Relaxed structures from a DFT study of the gas-phase silylation Ir(EtCp)(cod) + SiH4 → Ir(SiH3)(cod) + EtCpH; EtCpH: 1-ethylcyclopentadiene, cod: 1,5-cyclooctadiene

They can include metastable forms and fragments. Learned potentials proposed many of the starting structures.

A free molecule (8 C, 15 H, 1 Ir and 1 Si atoms, singlet), relaxed in ωB97X-D3(BJ):
25
pbc="F F F"
Ir -0.269 -0.457 -1.292
C 0.013 1.214 -0.142
H -0.001 2.138 -0.733
C 1.232 0.433 -0.226
H 2.03 0.851 -0.854
C 1.761 -0.456 0.883
H 2.56 -1.076 0.445
H 2.241 0.157 1.668
C 0.683 -1.375 1.494
H 1.16 -2.289 1.879
H 0.21 -0.895 2.363
C -0.389 -1.757 0.485
H -0.368 -2.794 0.123
C -1.589 -1.049 0.33
H -2.432 -1.591 -0.126
C -1.968 0.201 1.103
H -2.861 0.626 0.618
H -2.27 -0.058 2.134
C -0.852 1.262 1.118
H -1.306 2.261 1.207
H -0.211 1.145 2.006
Si 0.514 0.67 -3.242
H 1.197 1.981 -2.983
H -0.589 0.985 -4.213
H 1.503 -0.128 -4.044

The products' complex (15 C, 25 H, 1 Ir and 1 Si atoms, singlet), relaxed in ωB97X-D3(BJ):
42
pbc="F F F"
Ir -0.4 -0.337 0.047
C 0.689 1.939 -2.846
H 1.103 2.172 -1.854
H 0.813 2.832 -3.477
H 1.299 1.136 -3.29
C -0.783 1.549 -2.743
H -1.205 1.414 -3.757
H -1.351 2.376 -2.29
C -1.075 0.296 -1.958
C -0.315 -0.931 -2.064
H 0.64 -1.072 -2.57
C -1.003 -1.92 -1.31
H -0.673 -2.947 -1.156
C -2.168 -1.264 -0.745
H -2.908 -1.81 -0.155
C -2.525 -0.135 -1.707
H -3.043 -0.47 -2.631
C 0.241 -1.872 1.436
H -0.313 -2.793 1.227
C -0.473 -0.866 2.145
H -1.498 -1.104 2.447
C 0.243 0.117 3.056
H -0.501 0.82 3.454
H 0.65 -0.425 3.928
C 1.354 0.902 2.334
H 1.365 1.937 2.705
H 2.346 0.487 2.578
C 1.203 0.938 0.811
H 1.139 1.944 0.387
C 1.753 -0.058 -0.035
H 2.046 0.278 -1.034
C 2.495 -1.297 0.437
H 2.591 -1.969 -0.43
H 3.527 -1.034 0.739
C 1.755 -2.035 1.557
H 2.085 -1.682 2.546
H 2.008 -3.106 1.525
Si -1.729 1.479 0.834
H -3.044 1.045 1.41
H -1.112 2.321 1.902
H -2.095 2.488 -0.209
H -3.131 0.658 -1.246

An intermediate (15 C, 25 H, 1 Ir and 1 Si atoms, singlet), relaxed in ωB97X-D3(BJ):
42
pbc="F F F"
Ir 0.845 -0.32 -0.766
C -3.815 1.522 -0.049
H -4.227 2.535 0.072
H -3.425 1.194 0.928
H -4.647 0.851 -0.318
C -2.721 1.499 -1.113
H -1.927 2.225 -0.867
H -3.13 1.847 -2.079
C -2.087 0.157 -1.335
C -2.509 -1.071 -0.866
H -3.351 -1.251 -0.196
C -1.59 -2.076 -1.33
H -1.657 -3.144 -1.109
C -0.633 -1.483 -2.15
H 0.04 -2.011 -2.826
C -0.851 -0.04 -2.104
H -0.621 0.607 -2.956
C 0.059 0.641 1.147
H -0.775 1.282 0.847
C -0.191 -0.718 1.254
H -1.201 -1.041 1.006
C 0.643 -1.687 2.077
H -0.026 -2.457 2.489
H 1.069 -1.165 2.946
C 1.75 -2.374 1.259
H 2.542 -2.76 1.928
H 1.324 -3.253 0.75
C 2.365 -1.484 0.195
H 2.934 -2.028 -0.568
C 2.69 -0.118 0.37
H 3.473 0.262 -0.29
C 2.558 0.643 1.686
H 3.367 1.387 1.744
H 2.725 -0.043 2.529
C 1.208 1.365 1.819
H 0.956 1.532 2.882
H 1.285 2.365 1.366
Si 1.383 1.836 -1.446
H 2.701 2.357 -0.977
H 0.364 2.805 -0.928
H 1.387 2.029 -2.924
H 1.716 -0.415 -2.098
